Relaxed point defects in AlN (P63mc)

Each is one defect in a periodic cell, named by the atoms that it adds and removes. Nearby atoms may have rearranged, and its site needn't be the most stable one. Unless it was free, the lattice is the bulk crystal's, which may come from another functional.

One N vacancy (Al48N47, net moment 1 μB), relaxed in r2SCANh:
95
Lattice="9.3041 5.3717 0 -9.3041 5.3717 0 12.4055 0 9.9302" pbc="T T T"
Al -3.087 1.79 0
Al -7.76 4.489 0
Al 1.543 4.464 0
Al 3.101 7.162 0.006
N 3.064 1.789 1.895
N -1.53 4.445 1.895
N 1.53 4.443 1.9
N -4.651 4.477 1.897
N 4.652 4.475 1.897
N 7.771 4.51 1.895
N -3.101 7.162 1.896
N -0.001 7.163 1.897
N 3.101 7.162 1.902
N 6.242 7.161 1.9
N 1.532 9.882 1.9
Al 4.639 0.899 2.481
Al -0.002 3.517 2.524
Al -3.096 3.58 2.486
Al 3.098 3.577 2.486
Al 6.212 3.591 2.481
Al 9.302 3.586 2.486
Al -1.547 6.254 2.481
Al 1.544 6.254 2.482
Al 4.667 6.267 2.482
Al 7.81 6.298 2.524
Al 10.8 6.301 2.524
Al 3.094 8.965 2.482
N 4.654 0.899 4.374
N -0.002 3.608 4.417
N 3.103 3.579 4.379
N 6.205 3.577 4.374
N 9.301 3.581 4.379
N -1.555 6.267 4.374
N 1.55 6.266 4.375
N 4.653 6.267 4.375
N 7.731 6.252 4.417
N 10.879 6.256 4.417
N 3.101 8.954 4.375
N 6.204 8.955 4.379
Al 9.304 7.162 4.932
Al 6.203 1.791 4.965
Al 1.557 4.48 4.972
Al 4.656 4.473 4.958
Al 7.749 4.467 4.981
Al 10.854 4.469 4.972
Al 13.957 4.481 4.958
Al -0.004 7.161 4.958
Al 3.101 7.162 4.95
Al 6.197 7.166 4.972
Al 12.416 7.163 4.981
Al 7.748 9.857 4.981
N 3.101 7.162 6.845
N 6.203 1.791 6.865
N 9.298 1.792 6.851
N 1.557 4.472 6.86
N 4.654 4.47 6.851
N 7.75 4.472 6.874
N 10.848 4.473 6.86
N 13.961 4.481 6.851
N 6.203 7.17 6.86
N 9.304 7.162 6.854
N 12.411 7.162 6.874
N 7.751 9.853 6.874
Al 12.407 3.587 7.418
Al 1.545 6.265 7.418
Al 4.657 6.263 7.418
Al 7.755 6.271 7.443
Al 10.851 6.266 7.443
Al 9.307 8.95 7.443
Al 3.105 3.581 7.451
Al 6.199 3.58 7.456
Al 9.303 3.578 7.451
Al 15.505 3.584 7.451
Al 13.959 6.265 7.456
Al 17.058 6.271 7.456
N 10.841 0.889 9.3
N 9.304 3.58 9.346
N 12.407 3.596 9.3
N 15.506 3.582 9.346
N 4.664 6.258 9.3
N 7.75 6.27 9.346
N 10.854 6.262 9.346
N 9.309 8.954 9.346
N 12.407 8.954 9.346
N 6.196 3.582 9.354
N 13.959 6.261 9.354
N 17.061 6.272 9.354
Al 12.406 1.791 9.844
Al 15.494 1.789 9.924
Al 7.753 4.478 9.928
Al 10.863 4.466 9.924
Al 17.059 4.476 9.928
Al 20.164 4.488 9.924
Al 9.304 7.162 9.927
Al 12.404 7.161 9.928
